Relaxed structures: Ia-3 Dy2O3(110) on Fm-3m K2O(110)

2 cells of Dy2O3(110) on 6 of K2O(110), with [001] along [1-1-1]; the film is strained by +3.8% and +3.8% in the plane and −2.7% along its normal. The learned potential PET-MAD placed the film on the substrate, for up to three pairs of terminations. DFT then relaxed up to 6 Å on each side of the interface, with the rest of the substrate held and the rest of the film rigid, and the same atoms of each slab alone.

The interface (80 Dy, 108 K and 174 O atoms), relaxed in r2SCAN+rVV10:
362
Lattice="8.9541 6.3315 0 -8.9541 12.663 0 0 0 50.4" pbc="T T F"
K -2.235 4.839 6.664
K 2.242 4.839 6.664
K 6.719 4.839 6.664
K -2.238 7.825 6.666
K 2.24 7.825 6.666
K 6.717 7.825 6.666
K -6.712 11.17 6.664
K -2.235 11.17 6.664
K 2.242 11.17 6.664
K -6.715 14.156 6.666
K -2.237 14.156 6.666
K 2.24 14.156 6.666
O -0.002 6.33 6.943
O 4.475 6.33 6.943
O 8.952 6.33 6.943
O -4.48 12.661 6.943
O -0.002 12.661 6.943
O 4.475 12.661 6.943
O 2.234 3.165 8.857
O -2.243 9.497 8.857
O 2.234 9.497 8.857
O 6.711 9.497 8.857
O -2.243 15.828 8.857
O 2.234 15.828 8.857
K -0.002 1.598 8.99
K 0.001 4.733 8.994
K 4.478 4.733 8.994
K -4.479 7.929 8.99
K -0.002 7.929 8.99
K 4.475 7.929 8.99
K -4.476 11.064 8.994
K 0.001 11.064 8.994
K 4.478 11.064 8.994
K -4.479 14.261 8.99
K -0.002 14.261 8.99
K 0.001 17.396 8.994
O 0 0 11.206
K 2.239 1.583 11.206
K -2.239 4.749 11.206
K 2.239 4.749 11.206
K 6.716 4.749 11.206
O -4.477 6.331 11.206
O 0 6.332 11.206
O 4.477 6.332 11.206
K -2.238 7.914 11.206
K 2.239 7.914 11.206
K 6.716 7.914 11.206
K -6.716 11.08 11.206
K -2.239 11.08 11.206
K 2.239 11.08 11.206
O -4.477 12.663 11.206
O 0 12.663 11.206
K -2.239 14.246 11.206
K 2.238 14.246 11.206
K 0 1.583 13.444
O -2.239 3.166 13.444
O 2.239 3.166 13.444
K 0 4.749 13.444
K 4.477 4.749 13.444
K -4.477 7.914 13.444
K 0 7.914 13.444
K 4.477 7.914 13.444
O -6.716 9.497 13.444
O -2.238 9.497 13.444
O 2.239 9.497 13.444
K -4.477 11.08 13.444
K 0 11.08 13.444
K 4.477 11.08 13.444
K -4.477 14.246 13.444
K 0 14.246 13.444
O -2.239 15.829 13.444
K 0 17.412 13.444
O 0 0 15.683
K 2.239 1.583 15.683
K -2.239 4.749 15.683
K 2.239 4.749 15.683
K 6.716 4.749 15.683
O -4.477 6.331 15.683
O 0 6.332 15.683
O 4.477 6.332 15.683
K -2.238 7.914 15.683
K 2.239 7.914 15.683
K 6.716 7.914 15.683
K -6.716 11.08 15.683
K -2.239 11.08 15.683
K 2.239 11.08 15.683
O -4.477 12.663 15.683
O 0 12.663 15.683
K -2.239 14.246 15.683
K 2.238 14.246 15.683
K 0 1.583 17.921
O -2.239 3.166 17.921
O 2.239 3.166 17.921
K 0 4.749 17.921
K 4.477 4.749 17.921
K -4.477 7.914 17.921
K 0 7.914 17.921
K 4.477 7.914 17.921
O -6.716 9.497 17.921
O -2.238 9.497 17.921
O 2.239 9.497 17.921
K -4.477 11.08 17.921
K 0 11.08 17.921
K 4.477 11.08 17.921
K -4.477 14.246 17.921
K 0 14.246 17.921
O -2.239 15.829 17.921
K 0 17.412 17.921
O 4.417 12.636 20.022
K 6.702 4.758 20.104
K -2.22 7.887 20.088
K -2.294 11.114 20.065
K 2.194 11.085 20.12
O 0.017 12.623 20.068
K -6.716 14.223 20.057
O 0 0.096 20.242
K -2.116 4.779 20.18
O 0.064 6.284 20.237
O 4.48 6.328 20.175
K 6.621 7.928 20.188
O -4.498 12.771 20.169
K -2.069 14.247 20.215
K 2.022 14.311 20.225
K 2.183 4.763 20.255
K 2.349 7.93 20.284
K -6.625 11.111 20.331
K -4.665 7.832 22.127
O -2.036 9.504 22.071
K 4.535 10.907 22.053
K 0.031 1.877 22.206
K -4.458 14.361 22.172
K 0.041 8.031 22.34
K -0.1 11.335 22.315
O -2.455 15.879 22.266
O -2.073 3.206 22.424
K 4.478 4.964 22.37
O -6.687 9.646 22.485
K -0.207 17.375 22.455
O 2.254 9.43 22.586
O 2.281 3.328 22.75
K -4.134 10.793 22.8
K -0.097 4.996 22.853
K 4.766 8.038 22.976
K 0.063 14.694 23.458
O 4.627 12.433 23.975
K -2.569 7.975 24.247
K 2.385 11.357 24.393
K 2.368 1.819 24.689
K -3.026 16.582 24.791
K -2.699 4.381 24.89
O 5.054 6.395 24.986
O -0.329 6.964 24.967
K 1.995 8.129 25.013
K -6.863 10.474 25.045
O 0.229 12.665 24.975
K -0.653 10.1 25.115
O -0.494 16.967 25.137
K 2.762 5.117 25.231
O -3.241 10.396 25.193
K -2.331 12.866 25.292
K 7.829 6.749 25.42
K -5.312 7.783 25.489
O 0.904 1.29 26.904
Dy -0.861 6.568 26.976
O 1.007 10.529 26.98
O 3.099 3.096 27.071
Dy 5.178 6.704 27.142
O 3.524 8.224 27.111
O -5.449 11.399 27.118
Dy 0.781 13.019 27.053
Dy -0.83 16.153 27.067
O -1.225 4.366 27.19
O -2.959 7.722 27.226
Dy -3.62 9.959 27.205
O 1.319 15.271 27.194
O 1.305 5.72 27.327
O -1.364 14.036 27.309
Dy 0.864 3.537 27.418
O 6.066 4.554 27.381
O 2.993 12.592 27.364
Dy 3.1 10.354 27.597
Dy -5.866 13.472 27.603
O 6.753 7.622 28.43
O -2.175 10.829 28.542
Dy 2.134 7.184 28.715
O -0.112 7.818 28.688
Dy -6.786 10.279 28.687
O -0.065 17.338 28.748
Dy 4.565 3.74 28.787
Dy -4.409 6.933 28.819
Dy -0.043 0.581 28.934
Dy 0.011 10.116 28.924
O 4.9 10.958 28.874
O -4.136 14.095 28.853
O 4.133 6.047 29
Dy -2.106 3.534 29.119
O -4.794 9.235 29.057
O 0.164 12.368 29.189
Dy -2.048 13.061 29.152
O 0.192 2.843 29.292
O -6.796 12.719 29.336
O 2.211 9.522 29.365
Dy 5.763 6.679 30.51
Dy -3.166 9.869 30.547
O 3.1 3.099 30.561
O 1.403 6.257 30.606
O 3.127 12.572 30.599
O 1.396 15.732 30.598
O 5.863 4.33 30.683
Dy -0.806 7.15 30.747
O -3.073 7.506 30.7
O -1.224 4.876 30.771
Dy 3.744 10.372 30.803
Dy -5.219 13.533 30.804
O -1.221 14.389 30.805
Dy -0.793 16.622 30.767
O 7.973 6.364 30.91
O 5.661 8.976 30.895
O -0.959 9.508 30.924
O -3.322 12.169 30.925
Dy 1.042 13.492 30.932
Dy 1.031 4.037 31.003
Dy 4.357 3.993 32.34
O 4.526 6.372 32.33
Dy -4.597 7.159 32.34
O 2.415 9.262 32.251
O -4.428 9.538 32.33
O -6.54 12.428 32.251
O -0.083 2.694 32.464
O -0.083 12.192 32.464
Dy -2.178 3.787 32.561
Dy 2.301 6.952 32.56
Dy -6.653 10.118 32.56
Dy -2.178 13.285 32.561
O 4.684 11.21 32.658
O -4.27 14.376 32.658
Dy 0.247 0.414 32.781
O 0.077 7.532 32.79
Dy 0.247 9.912 32.781
O 0.077 17.029 32.79
O 2.188 4.644 32.869
O 2.188 14.141 32.869
O 5.506 4.386 34.211
O -1.05 4.898 34.207
O -3.449 7.552 34.211
Dy 3.569 9.893 34.161
Dy -5.385 13.059 34.161
O -1.05 14.395 34.207
O 5.807 9.027 34.329
O -3.147 12.193 34.329
Dy 0.873 3.57 34.378
O 7.666 6.4 34.426
Dy 5.389 6.761 34.378
O -1.288 9.566 34.426
Dy -3.565 9.927 34.378
Dy 0.873 13.067 34.378
O 1.486 1.315 34.549
O 3.187 7.665 34.545
O -5.767 10.83 34.545
O 1.486 10.812 34.549
Dy -1.217 7.171 34.594
Dy -1.216 16.668 34.594
O 2.326 4.452 35.885
O 2.326 13.95 35.885
Dy -2.31 4.029 35.974
O 4.346 10.991 35.966
Dy -2.31 13.526 35.974
O -4.608 14.157 35.966
O 0.393 7.781 36.098
O 0.393 17.278 36.098
Dy 0.062 0.624 36.196
Dy 4.541 3.786 36.196
Dy -4.413 6.951 36.196
Dy 0.062 10.121 36.196
O -0.269 2.961 36.294
O -0.269 12.459 36.294
O 4.734 6.079 36.424
Dy 2.435 6.71 36.415
O -4.22 9.245 36.424
Dy -6.519 9.876 36.415
O -2.2 6.287 36.506
O -2.2 15.784 36.506
Dy 1.343 3.572 37.796
O 7.593 6.26 37.841
O -1.361 9.426 37.841
O 5.892 9.406 37.846
O -3.062 12.572 37.846
Dy 1.343 13.07 37.796
O 1.414 1.174 37.964
Dy -0.748 7.173 38.013
Dy 3.688 10.311 38.013
O 1.414 10.671 37.964
Dy -5.266 13.476 38.013
Dy -0.748 16.67 38.013
O 3.274 8.042 38.062
O -5.68 11.208 38.062
O 3.574 3.188 38.18
O 1.178 5.842 38.182
Dy 5.506 7.178 38.229
Dy -3.448 10.344 38.229
O 3.574 12.686 38.18
O 1.178 15.339 38.182
O -2.076 6.126 39.516
O -2.076 15.623 39.516
Dy -0.121 0.838 39.61
O 0.05 3.207 39.591
Dy -0.121 10.335 39.61
O 0.05 12.704 39.591
Dy -2.175 3.782 39.805
O 4.4 5.853 39.759
Dy 2.312 6.952 39.822
O -4.554 9.019 39.759
Dy -6.642 10.118 39.822
Dy -2.175 13.279 39.805
O 0.224 8.059 39.9
O 0.224 17.556 39.9
Dy 4.75 3.566 40.016
Dy -4.204 6.732 40.016
O 6.65 7.804 40.148
O 4.563 10.705 40.078
O -2.304 10.97 40.148
O -4.391 13.871 40.078
O 1.085 1.253 41.458
Dy -0.85 6.769 41.461
O 3.432 8.066 41.525
O 1.085 10.751 41.458
O -5.522 11.232 41.525
Dy -0.85 16.267 41.461
O 1.309 5.881 41.555
O 1.309 15.378 41.555
Dy 0.926 3.624 41.674
Dy 0.926 13.121 41.674
O 3.231 3.217 41.762
O -1.272 4.493 41.771
Dy 5.329 6.729 41.777
Dy -3.625 9.895 41.777
O 3.231 12.714 41.762
O -1.272 13.99 41.771
O 5.951 4.467 41.86
O -3.003 7.633 41.86
Dy 3.368 10.34 42.046
Dy -5.586 13.506 42.046
O 6.812 7.697 43.113
O -0.051 7.921 43.121
O -2.142 10.862 43.113
O -0.051 17.418 43.121
Dy 2.165 7.307 43.181
Dy -6.79 10.473 43.181
Dy 0.166 0.647 43.328
Dy 4.56 3.799 43.32
Dy -4.394 6.965 43.32
Dy 0.166 10.144 43.328
O 3.908 5.884 43.448
O -5.046 9.05 43.448
O 5.081 11.072 43.403
O -3.873 14.238 43.403
Dy -1.968 3.442 43.49
Dy -1.968 12.939 43.49
O 0.165 2.944 43.634
O 0.165 12.442 43.634
O 2.217 9.441 43.707
O -6.738 12.607 43.707

The strained slab of Ia-3 Dy2O3(110) alone (80 Dy and 120 O atoms), relaxed in r2SCAN+rVV10:
200
Lattice="8.9541 6.3315 0 -8.9541 12.663 0 0 0 30.24" pbc="T T F"
O 0.938 1.293 6.768
O 0.937 10.79 6.768
O 1.165 5.842 6.949
Dy -0.933 6.581 6.897
O 3.655 8.162 6.88
O -5.3 11.328 6.88
O 1.165 15.339 6.949
Dy -0.933 16.078 6.897
Dy 0.891 3.542 7.071
O -1.288 4.53 7.141
O 6.058 4.569 7.061
Dy 5.276 6.694 7.071
O -2.897 7.734 7.061
Dy -3.679 9.859 7.071
Dy 0.891 13.04 7.071
O -1.288 14.028 7.141
O 3.002 3.126 7.223
Dy 3.081 10.334 7.217
O 3.002 12.623 7.223
Dy -5.873 13.5 7.217
O 6.73 7.609 8.327
O -2.224 10.775 8.327
Dy 2.151 7.16 8.377
Dy -6.803 10.326 8.377
O -0.15 7.797 8.493
O -0.151 17.294 8.492
Dy 4.558 3.702 8.599
Dy -4.396 6.867 8.6
O 4.841 10.918 8.623
O -4.113 14.084 8.623
Dy 0.004 0.613 8.653
Dy 0.004 10.11 8.653
O 4.206 6.074 8.788
O -4.748 9.24 8.789
Dy -2.105 3.54 8.924
Dy -2.105 13.037 8.924
O 0.185 2.876 9.013
O 2.198 9.499 9.01
O 0.185 12.373 9.013
O -6.757 12.665 9.01
O 1.431 6.25 10.336
O 1.431 15.747 10.336
O 3.124 3.083 10.376
Dy 5.814 6.695 10.352
Dy -3.14 9.86 10.352
O 3.123 12.58 10.376
O 5.891 4.34 10.495
O -3.063 7.506 10.495
Dy 3.715 10.355 10.542
Dy -5.24 13.521 10.542
O -1.226 4.884 10.568
Dy -0.794 7.134 10.552
O -1.226 14.381 10.568
Dy -0.794 16.631 10.552
Dy 1.039 4.019 10.748
O 8.011 6.357 10.692
O 5.634 8.989 10.705
O -0.943 9.522 10.692
O -3.319 12.154 10.705
Dy 1.038 13.516 10.748
O 2.41 9.259 12.028
O -6.545 12.425 12.028
Dy 4.352 3.99 12.118
O 4.521 6.369 12.107
Dy -4.602 7.156 12.118
O -4.433 9.535 12.107
O -0.088 2.692 12.241
O -0.088 12.189 12.241
Dy -2.183 3.785 12.338
Dy 2.296 6.949 12.337
Dy -6.658 10.115 12.337
Dy -2.183 13.282 12.338
O 4.679 11.208 12.435
O -4.275 14.373 12.435
Dy 0.242 0.412 12.558
O 2.183 4.641 12.646
O 0.072 7.529 12.567
Dy 0.242 9.909 12.558
O 2.183 14.139 12.646
O 0.072 17.027 12.567
Dy 3.564 9.89 13.938
Dy -5.39 13.056 13.938
O 5.501 4.383 13.988
O -1.055 4.895 13.984
O -3.454 7.549 13.988
O -1.055 14.392 13.984
O 5.802 9.024 14.106
O -3.152 12.19 14.106
Dy 0.868 3.567 14.155
O 7.661 6.397 14.204
Dy 5.384 6.758 14.155
O -1.293 9.563 14.204
Dy -3.57 9.924 14.155
Dy 0.868 13.064 14.155
O 1.48 1.312 14.326
O 3.182 7.662 14.322
O -5.772 10.828 14.322
O 1.48 10.809 14.326
Dy -1.221 7.168 14.371
Dy -1.222 16.665 14.371
O 2.321 4.45 15.662
O 4.341 10.988 15.743
O 2.321 13.947 15.662
O -4.613 14.154 15.743
Dy -2.315 4.026 15.751
Dy -2.315 13.523 15.751
O 0.388 7.778 15.875
O 0.388 17.275 15.875
Dy 0.057 0.621 15.973
Dy 4.536 3.783 15.973
Dy -4.418 6.948 15.973
Dy 0.057 10.118 15.973
O -0.274 2.958 16.071
O -0.274 12.456 16.071
O 4.729 6.076 16.201
Dy 2.43 6.707 16.192
O -4.225 9.242 16.201
Dy -6.524 9.873 16.192
O -2.205 6.284 16.283
O -2.205 15.782 16.283
Dy 1.338 3.569 17.573
O 7.588 6.257 17.618
O -1.366 9.423 17.618
O 5.887 9.403 17.622
O -3.067 12.569 17.622
Dy 1.338 13.067 17.573
O 1.409 1.171 17.741
O 1.409 10.668 17.741
Dy -0.753 7.17 17.79
O 3.269 8.039 17.839
Dy 3.683 10.308 17.79
O -5.685 11.205 17.839
Dy -5.271 13.474 17.79
Dy -0.753 16.667 17.79
O 3.569 3.186 17.958
O 1.173 5.839 17.96
Dy 5.501 7.175 18.006
Dy -3.453 10.341 18.006
O 3.569 12.683 17.958
O 1.173 15.336 17.96
O -2.081 6.123 19.293
O -2.081 15.62 19.293
Dy -0.126 0.835 19.387
O 0.045 3.204 19.369
Dy -0.126 10.332 19.387
O 0.045 12.702 19.369
O 4.395 5.851 19.536
O -4.559 9.016 19.536
Dy -2.18 3.779 19.582
Dy 2.307 6.949 19.599
Dy -6.647 10.115 19.599
Dy -2.18 13.277 19.582
O 0.219 8.056 19.677
O 0.219 17.554 19.677
Dy 4.745 3.563 19.793
Dy -4.209 6.729 19.793
O 6.645 7.801 19.925
O 4.558 10.702 19.855
O -2.309 10.967 19.925
O -4.396 13.868 19.855
O 1.08 1.25 21.235
Dy -0.855 6.766 21.238
O 1.08 10.748 21.235
Dy -0.855 16.264 21.238
O 1.304 5.878 21.332
O 3.427 8.063 21.302
O -5.527 11.229 21.302
O 1.304 15.376 21.332
O 3.226 3.214 21.539
Dy 0.921 3.621 21.451
O -1.277 4.49 21.548
O 3.226 12.711 21.539
Dy 0.921 13.118 21.451
O -1.277 13.988 21.548
O 5.946 4.465 21.637
Dy 5.324 6.726 21.554
O -3.008 7.63 21.637
Dy -3.63 9.892 21.554
Dy 3.363 10.337 21.823
Dy -5.591 13.503 21.823
O 6.807 7.694 22.89
O -0.056 7.918 22.898
O -2.147 10.86 22.89
O -0.056 17.416 22.898
Dy 2.159 7.304 22.958
Dy -6.795 10.47 22.958
Dy 0.161 0.644 23.105
Dy 4.555 3.797 23.097
Dy -4.399 6.962 23.097
Dy 0.161 10.141 23.105
O 3.903 5.882 23.225
O -5.051 9.047 23.225
O 5.076 11.069 23.18
O -3.878 14.235 23.18
Dy -1.973 3.439 23.267
Dy -1.973 12.936 23.267
O 0.16 2.942 23.411
O 0.16 12.439 23.411
O 2.212 9.438 23.484
O -6.743 12.604 23.484

The interface (80 Dy, 108 K and 174 O atoms), relaxed in r2SCAN+rVV10:
362
Lattice="8.9541 6.3315 0 -8.9541 12.663 0 0 0 50.4" pbc="T T F"
K -2.235 4.839 6.658
K 2.242 4.839 6.658
K 6.719 4.839 6.658
K -2.238 7.825 6.66
K 2.24 7.825 6.66
K 6.717 7.825 6.66
K -6.712 11.17 6.658
K -2.235 11.17 6.658
K 2.242 11.17 6.658
K -6.715 14.156 6.66
K -2.237 14.156 6.66
K 2.24 14.156 6.66
O -0.002 6.33 6.937
O 4.475 6.33 6.937
O 8.952 6.33 6.937
O -4.48 12.661 6.937
O -0.002 12.661 6.937
O 4.475 12.661 6.937
O 2.234 3.165 8.851
O -2.243 9.497 8.851
O 2.234 9.497 8.851
O 6.711 9.497 8.851
O -2.243 15.828 8.851
O 2.234 15.828 8.851
K -0.002 1.598 8.984
K 0.001 4.733 8.988
K 4.478 4.733 8.988
K -4.479 7.929 8.984
K -0.002 7.929 8.984
K 4.475 7.929 8.984
K -4.476 11.064 8.988
K 0.001 11.064 8.988
K 4.478 11.064 8.988
K -4.479 14.261 8.984
K -0.002 14.261 8.984
K 0.001 17.396 8.988
O 0 0 11.2
K 2.239 1.583 11.2
K -2.239 4.749 11.2
K 2.239 4.749 11.2
K 6.716 4.749 11.2
O -4.477 6.331 11.2
O 0 6.332 11.2
O 4.477 6.332 11.2
K -2.238 7.914 11.2
K 2.239 7.914 11.2
K 6.716 7.914 11.2
K -6.716 11.08 11.2
K -2.239 11.08 11.2
K 2.239 11.08 11.2
O -4.477 12.663 11.2
O 0 12.663 11.2
K -2.239 14.246 11.2
K 2.238 14.246 11.2
K 0 1.583 13.438
O -2.239 3.166 13.438
O 2.239 3.166 13.438
K 0 4.749 13.438
K 4.477 4.749 13.438
K -4.477 7.914 13.438
K 0 7.914 13.438
K 4.477 7.914 13.438
O -6.716 9.497 13.438
O -2.238 9.497 13.438
O 2.239 9.497 13.438
K -4.477 11.08 13.438
K 0 11.08 13.438
K 4.477 11.08 13.438
K -4.477 14.246 13.438
K 0 14.246 13.438
O -2.239 15.829 13.438
K 0 17.412 13.438
O 0 0 15.676
K 2.239 1.583 15.676
K -2.239 4.749 15.676
K 2.239 4.749 15.676
K 6.716 4.749 15.676
O -4.477 6.331 15.676
O 0 6.332 15.676
O 4.477 6.332 15.676
K -2.238 7.914 15.676
K 2.239 7.914 15.676
K 6.716 7.914 15.676
K -6.716 11.08 15.676
K -2.239 11.08 15.676
K 2.239 11.08 15.676
O -4.477 12.663 15.676
O 0 12.663 15.676
K -2.239 14.246 15.676
K 2.238 14.246 15.676
K 0 1.583 17.915
O -2.239 3.166 17.915
O 2.239 3.166 17.915
K 0 4.749 17.915
K 4.477 4.749 17.915
K -4.477 7.914 17.915
K 0 7.914 17.915
K 4.477 7.914 17.915
O -6.716 9.497 17.915
O -2.238 9.497 17.915
O 2.239 9.497 17.915
K -4.477 11.08 17.915
K 0 11.08 17.915
K 4.477 11.08 17.915
K -4.477 14.246 17.915
K 0 14.246 17.915
O -2.239 15.829 17.915
K 0 17.412 17.915
O 4.529 6.387 20.014
O -0.008 12.635 20.036
K 2.196 4.794 20.108
K 6.746 7.95 20.107
K -2.227 11.102 20.114
K -6.655 14.229 20.121
K 2.258 14.246 20.114
K -2.143 17.412 20.112
O 8.931 6.337 20.175
O -4.464 6.383 20.211
K -2.183 7.941 20.242
K 2.147 7.932 20.196
K -6.823 11.082 20.209
K 2.367 11.081 20.193
O -4.487 12.556 20.208
K -2.429 14.24 20.234
K -2.29 4.782 20.3
O -0.044 6.412 20.255
K 4.623 4.83 22.094
K 4.491 8.029 22.135
K -0.087 14.37 22.063
O 2.097 3.194 22.158
K 0.078 11.063 22.176
K 0.023 1.572 22.286
K -4.511 10.981 22.308
K -4.477 7.79 22.393
O -6.62 9.501 22.418
O -2.33 15.805 22.422
O -2.161 3.243 22.544
K 0.057 4.784 22.476
O 2.192 9.509 22.472
K 0.026 7.901 22.789
O -2.333 9.423 22.753
K -4.692 14.499 22.791
K -0.199 17.328 22.754
K 4.4 10.959 23
O -0.115 12.851 24.009
O 4.529 6.429 24.071
K 2.826 4.509 24.366
K 2.053 14.119 24.422
K 6.636 7.786 24.512
K -1.907 11.303 24.548
K 2.625 7.978 24.692
K -6.721 12.248 24.822
O 0.739 5.903 24.937
O -0.396 18.694 24.935
K -1.754 14.647 24.983
K 0.847 2.587 25.145
O 4.192 12.654 25.107
K -1.894 5.27 25.222
K -3.22 8.365 25.191
K 1.38 11.244 25.242
K 5.949 4.83 25.31
O -5.53 14.594 25.25
O -0.607 1.845 27.017
Dy 1.119 6.029 27.027
O -0.58 11.105 26.977
O 1.439 8.345 27.059
O -7.255 11.308 27.071
Dy -0.542 18.559 27.076
Dy 3.938 12.169 27.204
O -3.171 13.922 27.243
O 5.689 10.75 27.261
O 1.815 13.314 27.272
Dy -5.161 15.097 27.251
O 1.803 3.777 27.362
O -2.881 9.569 27.441
Dy 1.269 15.525 27.36
O -0.78 16.085 27.423
O 6.203 6.389 27.485
O -0.918 6.653 27.514
Dy -0.648 8.961 27.544
Dy 6.338 8.67 27.682
Dy -2.599 11.864 27.681
Dy 0.711 11.935 28.711
Dy 0.668 2.436 28.759
O 4.986 3.687 28.787
O 2.57 6.403 28.848
O -3.976 6.888 28.807
O 2.835 11.034 28.877
Dy -2.113 15.069 28.923
Dy -2.124 5.516 28.997
Dy 2.466 8.703 29.017
O -6.39 9.515 28.993
O -6.101 14.143 28.978
Dy -6.501 11.905 29.064
Dy 4.813 5.972 29.178
O 4.707 8.332 29.186
O -4.22 11.503 29.181
O -8.624 12.824 29.177
O -1.418 12.757 29.245
O -1.457 3.29 29.282
Dy -4.137 9.162 29.252
O 0.277 9.692 29.31
O -0.624 6.409 30.517
O -0.589 15.9 30.496
Dy 3.703 2.85 30.625
O 1.434 3.466 30.639
Dy 3.681 12.326 30.614
O 1.419 12.964 30.616
Dy 1.623 5.748 30.819
O 6.419 6.593 30.769
O -2.527 9.736 30.756
Dy 6.062 8.91 30.912
Dy -2.877 12.111 30.907
O -3.2 14.432 30.937
Dy 1.613 15.259 30.938
O -3.235 4.945 30.956
Dy -0.497 18.192 31.026
O 3.841 5.072 31.136
O 1.788 8.038 31.093
Dy -0.482 8.652 31.122
O -7.172 11.206 31.114
O -5.106 8.213 31.17
Dy -1.596 5.536 32.452
O 4.654 8.224 32.497
O -4.3 11.39 32.497
O 2.953 11.37 32.501
O -6.001 14.536 32.501
Dy -1.596 15.033 32.452
O -1.525 3.138 32.62
O -1.525 12.635 32.62
O 0.335 0.509 32.718
Dy 0.749 2.777 32.669
Dy 5.267 5.971 32.669
Dy -3.687 9.137 32.669
O 0.335 10.006 32.718
Dy 0.749 12.274 32.669
O 0.636 5.152 32.836
O -1.761 7.805 32.838
O 0.635 14.649 32.836
O -1.761 17.303 32.838
Dy 2.567 9.142 32.885
Dy -6.387 12.307 32.885
O 3.953 4.894 34.176
O -5.001 8.06 34.176
O -2.889 5.17 34.256
Dy 5.896 9.123 34.266
Dy -3.058 12.289 34.266
O -2.889 14.667 34.256
O 1.455 7.824 34.39
O -7.499 10.99 34.39
Dy -0.64 8.917 34.486
Dy 3.839 12.082 34.485
Dy -5.115 15.247 34.485
Dy -0.64 18.414 34.486
O 6.223 6.843 34.584
O -2.732 10.008 34.584
O 1.615 3.165 34.715
Dy 1.785 5.544 34.706
O 1.615 12.662 34.715
Dy 1.785 15.041 34.706
O 3.726 9.774 34.794
O -5.228 12.939 34.794
O 0.488 0.53 36.133
O -1.91 3.184 36.137
Dy 5.107 5.525 36.087
Dy -3.847 8.691 36.087
O 0.488 10.027 36.133
O -1.91 12.681 36.137
Dy -2.027 5.559 36.303
O -1.609 7.825 36.255
Dy 2.411 8.7 36.303
Dy -6.543 11.865 36.303
Dy -2.027 15.056 36.303
O -1.609 17.322 36.255
O 0.25 5.198 36.352
O 0.25 14.695 36.352
Dy 0.322 2.803 36.52
O 3.024 6.444 36.474
O -4.229 6.463 36.471
O -5.93 9.61 36.474
Dy 0.322 12.3 36.52
O -4.229 15.96 36.471
O 3.864 9.582 37.81
O -5.09 12.748 37.81
Dy 8.182 5.992 37.9
O 5.884 6.623 37.891
Dy -0.772 9.158 37.9
O -3.07 9.789 37.891
O 1.931 3.413 38.023
O 1.931 12.91 38.023
Dy 1.6 5.753 38.121
Dy 6.079 8.915 38.121
Dy -2.875 12.081 38.121
Dy 1.6 15.25 38.121
O 1.269 8.091 38.22
O -7.685 11.257 38.22
O -2.682 4.877 38.349
Dy 3.973 11.84 38.341
O -2.682 14.374 38.349
Dy -4.981 15.005 38.341
O -0.661 1.919 38.432
O -0.661 11.417 38.432
Dy 2.896 8.709 39.719
Dy -6.059 11.875 39.719
O 0.157 5.059 39.756
O -1.527 8.17 39.77
O 0.157 14.556 39.756
O -1.527 17.667 39.77
Dy 0.803 2.783 39.929
Dy 5.224 5.939 39.913
O 2.962 6.285 39.886
Dy -3.73 9.104 39.913
O -5.992 9.45 39.886
Dy 0.802 12.28 39.929
O 4.816 3.678 39.982
O -4.138 6.844 39.982
Dy -1.94 5.982 40.116
O 5.138 8.335 40.13
O 2.715 10.986 40.087
O -3.816 11.501 40.13
O -6.24 14.152 40.087
Dy -1.94 15.479 40.116
O -0.509 1.655 41.461
O 1.543 8.286 41.453
O -0.509 11.152 41.461
O -7.412 11.451 41.453
Dy 1.4 5.903 41.553
Dy 1.4 15.4 41.553
O -3.07 4.669 41.685
O -3.07 14.166 41.685
O 1.713 3.661 41.846
Dy -0.658 8.871 41.824
O 1.713 13.158 41.846
Dy -0.658 18.369 41.824
Dy 3.772 12.121 41.874
Dy -5.182 15.287 41.874
O 6.061 6.314 41.984
O -2.893 9.48 41.984
O -0.778 6.545 42.146
Dy 6.224 8.709 42.103
Dy -2.73 11.874 42.103
O -0.778 16.042 42.146
Dy 0.576 2.196 43.276
O 2.582 6.341 43.344
O -6.372 9.507 43.344
O 2.713 10.866 43.269
Dy 0.576 11.693 43.276
O -6.242 14.032 43.269
O 5.088 3.757 43.439
Dy -2.124 5.479 43.414
O -3.866 6.922 43.439
Dy 2.401 8.731 43.413
Dy -6.553 11.897 43.413
Dy -2.124 14.976 43.414
O 4.653 8.209 43.533
O -4.301 11.374 43.533
O -1.276 3.468 43.617
Dy 4.64 5.984 43.58
Dy -4.315 9.15 43.58
O -1.275 12.965 43.617
O 0.29 9.519 43.705
O -8.664 12.684 43.705
